Relaxed point defects in La2CeYTi2O10 (Pm)

Each is one defect in a periodic cell, named by the atoms that it adds and removes. Nearby atoms may have rearranged, and its site needn't be the most stable one. Unless it was free, the lattice is the bulk crystal's, which may come from another functional.

One interstitial He atom (Ce2HeLa4O20Ti4Y2, net moment 2 μB), relaxed in PBEsol with the lattice free:
33
Lattice="6.15 3.814 0.0025 -6.15 3.814 -0.0025 5.7109 0 9.9285" pbc="T T T"
O -2.42 1.917 0.914
O -2.402 5.731 0.919
La -3.753 3.832 1.548
La 2.397 3.816 1.55
O 0.779 1.917 1.694
O 0.842 5.731 1.965
Ti -0.946 1.917 2.181
Ti -0.941 5.731 2.238
O -1.401 3.824 2.433
O 4.749 3.824 2.435
O 2.299 0.029 3.948
O 2.299 3.805 3.948
O 5.171 1.917 4.09
O 5.23 5.731 4.059
Y -1.858 3.809 4.872
Y 4.292 3.839 4.875
La 1.274 5.731 4.993
La 1.284 1.917 5.074
O 0.13 3.837 5.928
O 6.28 3.812 5.93
O 3.419 1.917 6.111
O 3.411 5.731 6.08
O 7.042 1.917 7.559
O 7.025 5.731 7.554
Ti 0.361 3.84 7.788
Ti 6.511 3.809 7.791
O 4.828 0.037 8.406
Ce 3.235 1.917 8.385
O 4.828 3.797 8.406
Ce 3.219 5.731 8.385
O 1.907 3.824 9.001
O 8.057 3.825 9.004
He 5.725 5.731 9.687
